Relaxed structures: F-43m InP(100) on Pnnm FeAs2(101)

2 cells of InP(100) on 1 of FeAs2(101), with [001] along [010]; the film is strained by +1.5% and +1.1% in the plane and −1.6% along its normal. The learned potential PET-MAD placed the film on the substrate, for up to three pairs of terminations. DFT then relaxed up to 6 Å on each side of the interface, with the rest of the substrate held and the rest of the film rigid, and the same atoms of each slab alone.

The interface (36 As, 18 Fe, 16 In and 16 P atoms), relaxed in r2SCAN+rVV10:
86
Lattice="5.9521 0 0 0 5.9724 0 0 0 60.48" pbc="T T F"
As 0.867 1.219 7.613
As 2.109 4.206 7.607
Fe 2.918 2.101 8.038
Fe 0.061 5.087 8.035
As 5.118 2.955 8.184
As 3.812 5.944 8.184
As 2.159 2.828 10.051
As 0.819 5.809 10.051
Fe 2.988 0.652 10.484
Fe 5.941 3.637 10.486
As 5.124 1.507 10.889
As 3.806 4.496 10.889
As 2.158 1.445 12.526
As 0.818 4.431 12.526
Fe 0 2.266 12.975
Fe 2.976 5.252 12.975
As 5.134 0.1 13.423
As 3.794 3.087 13.423
As 2.158 0.072 15.039
As 0.818 3.058 15.039
Fe 0 0.893 15.488
Fe 2.976 3.879 15.488
As 3.794 1.714 15.936
As 5.134 4.7 15.936
As 0.818 1.685 17.552
As 2.158 4.671 17.552
Fe 2.976 2.506 18
Fe 0 5.492 18
As 3.794 0.341 18.449
As 5.134 3.327 18.449
As 0.818 0.312 20.065
As 2.158 3.298 20.065
Fe 2.976 1.133 20.513
Fe 0 4.119 20.513
As 5.134 1.954 20.962
As 3.794 4.94 20.962
As 2.158 1.925 22.578
As 0.818 4.911 22.578
Fe 0 2.746 23.026
Fe 2.976 5.732 23.026
As 5.134 0.581 23.475
As 3.794 3.567 23.475
As 2.141 0.531 25.09
As 0.807 3.517 25.108
Fe 5.947 1.364 25.539
Fe 2.957 4.355 25.546
As 3.78 2.186 25.933
As 5.121 5.17 25.986
As 0.818 2.07 27.689
As 2.124 5.063 27.678
Fe 2.951 2.931 27.981
Fe 5.867 5.945 28.05
As 3.745 0.831 28.408
As 5.072 3.687 28.448
P 0.356 4.791 29.955
In 2.322 3.257 30.481
In 4.883 0.582 30.955
P 0.571 2.086 32.148
P 3.377 4.926 32.206
In 1.909 0.493 33.632
In 4.959 3.502 33.622
P 3.45 1.982 35.084
P 0.474 4.968 35.084
In 4.938 0.488 36.532
In 1.962 3.475 36.532
P 0.474 1.982 37.981
P 3.45 4.968 37.981
In 1.962 0.488 39.429
In 4.938 3.475 39.429
P 3.45 1.982 40.877
P 0.474 4.968 40.877
In 4.938 0.488 42.325
In 1.962 3.475 42.325
P 0.474 1.982 43.774
P 3.45 4.968 43.774
In 1.962 0.488 45.222
In 4.938 3.475 45.222
P 3.45 1.982 46.67
P 0.474 4.968 46.67
In 4.957 0.47 48.114
In 1.947 3.495 48.118
P 0.476 1.979 49.587
P 3.451 4.973 49.591
In 2.318 0.844 50.967
In 4.594 3.126 50.955
P 3.433 2.02 52.781

The strained slab of F-43m InP(100) alone (16 In and 16 P atoms), relaxed in r2SCAN+rVV10:
32
Lattice="5.9521 0 0 0 5.9724 0 0 0 38.4" pbc="T T F"
P 0.058 4.693 7.303
In 5.096 0.078 9.089
In 1.415 3.771 9.086
P 0.282 1.903 10.479
P 3.231 4.913 10.483
In 4.695 3.369 11.938
In 1.743 0.409 11.963
P 3.22 1.89 13.403
P 0.244 4.876 13.403
In 4.708 0.397 14.851
In 1.732 3.383 14.851
P 0.244 1.89 16.299
P 3.22 4.876 16.299
In 1.732 0.397 17.748
In 4.708 3.383 17.748
P 3.22 1.89 19.196
P 0.244 4.876 19.196
In 4.708 0.397 20.644
In 1.732 3.383 20.644
P 0.244 1.89 22.092
P 3.22 4.876 22.092
In 1.732 0.397 23.541
In 4.708 3.383 23.541
P 3.22 1.89 24.989
P 0.244 4.876 24.989
In 4.726 0.379 26.432
In 1.716 3.403 26.436
P 0.245 1.888 27.905
P 3.221 4.881 27.91
In 2.088 0.752 29.286
In 4.363 3.034 29.274
P 3.202 1.929 31.1

The interface (36 As, 18 Fe, 16 In and 16 P atoms), relaxed in r2SCAN+rVV10:
86
Lattice="5.9521 0 0 0 5.9724 0 0 0 57.6" pbc="T T F"
As 0.867 1.219 7.097
As 2.109 4.206 7.091
Fe 2.918 2.101 7.522
Fe 0.061 5.087 7.519
As 5.118 2.955 7.668
As 3.812 5.944 7.668
As 2.159 2.828 9.535
As 0.819 5.809 9.535
Fe 2.988 0.652 9.968
Fe 5.941 3.637 9.97
As 5.124 1.507 10.373
As 3.806 4.496 10.373
As 2.158 1.445 12.01
As 0.818 4.431 12.01
Fe 0 2.266 12.459
Fe 2.976 5.252 12.459
As 5.134 0.1 12.907
As 3.794 3.087 12.907
As 2.158 0.072 14.523
As 0.818 3.058 14.523
Fe 0 0.893 14.972
Fe 2.976 3.879 14.972
As 3.794 1.714 15.42
As 5.134 4.7 15.42
As 0.818 1.685 17.036
As 2.158 4.671 17.036
Fe 2.976 2.506 17.484
Fe 0 5.492 17.484
As 3.794 0.341 17.933
As 5.134 3.327 17.933
As 0.818 0.312 19.549
As 2.158 3.298 19.549
Fe 2.976 1.133 19.997
Fe 0 4.119 19.997
As 5.134 1.954 20.446
As 3.794 4.94 20.446
As 2.158 1.925 22.062
As 0.818 4.911 22.062
Fe 0 2.746 22.51
Fe 2.976 5.732 22.51
As 5.134 0.581 22.959
As 3.794 3.567 22.959
As 2.158 0.538 24.583
As 0.825 3.538 24.566
Fe 0.009 1.379 25.044
Fe 2.967 4.362 25.007
As 5.132 5.19 25.429
As 3.781 2.182 25.481
As 0.85 2.103 27.131
As 2.143 5.107 27.129
Fe 3.01 3.018 27.484
Fe 5.947 5.952 27.539
As 5.115 3.818 27.845
As 3.796 0.734 27.919
In 2.191 1.767 29.694
P 0.287 0.232 29.815
P 3.689 3.76 29.855
In 4.881 1.834 31.298
In 1.849 4.864 31.366
P 3.374 0.368 32.827
P 0.401 3.305 32.813
In 1.888 1.839 34.278
In 4.864 4.825 34.278
P 0.4 0.346 35.726
P 3.376 3.332 35.726
In 4.864 1.839 37.174
In 1.888 4.825 37.174
P 3.376 0.346 38.623
P 0.4 3.332 38.623
In 1.888 1.839 40.071
In 4.864 4.825 40.071
P 0.4 0.346 41.519
P 3.376 3.332 41.519
In 4.864 1.839 42.968
In 1.888 4.825 42.968
P 3.376 0.346 44.416
P 0.4 3.332 44.416
In 1.888 1.839 45.864
In 4.864 4.825 45.864
P 0.393 0.342 47.303
P 3.38 3.34 47.307
In 4.865 1.839 48.77
In 1.884 4.827 48.768
P 3.181 0.54 50.298
P 0.6 3.135 50.301
In 4.86 4.818 50.485

The strained slab of F-43m InP(100) alone (16 In and 16 P atoms), relaxed in r2SCAN+rVV10:
32
Lattice="5.9521 0 0 0 5.9724 0 0 0 34.56" pbc="T T F"
In 1.893 1.859 6.802
P 0.212 0.175 7.032
P 3.573 3.542 7.033
In 4.868 1.858 8.577
In 1.892 4.844 8.574
P 3.378 0.365 10.043
P 0.407 3.348 10.043
In 1.892 1.855 11.49
In 4.868 4.841 11.49
P 0.404 0.362 12.938
P 3.38 3.348 12.938
In 4.868 1.855 14.386
In 1.892 4.841 14.386
P 3.38 0.362 15.835
P 0.404 3.348 15.835
In 1.892 1.855 17.283
In 4.868 4.841 17.283
P 0.404 0.362 18.731
P 3.38 3.348 18.731
In 4.868 1.855 20.179
In 1.892 4.841 20.179
P 3.38 0.362 21.628
P 0.404 3.348 21.628
In 1.892 1.855 23.076
In 4.868 4.841 23.076
P 0.397 0.359 24.515
P 3.384 3.356 24.518
In 4.869 1.855 25.982
In 1.888 4.843 25.98
P 3.186 0.557 27.51
P 0.604 3.151 27.513
In 4.864 4.834 27.697
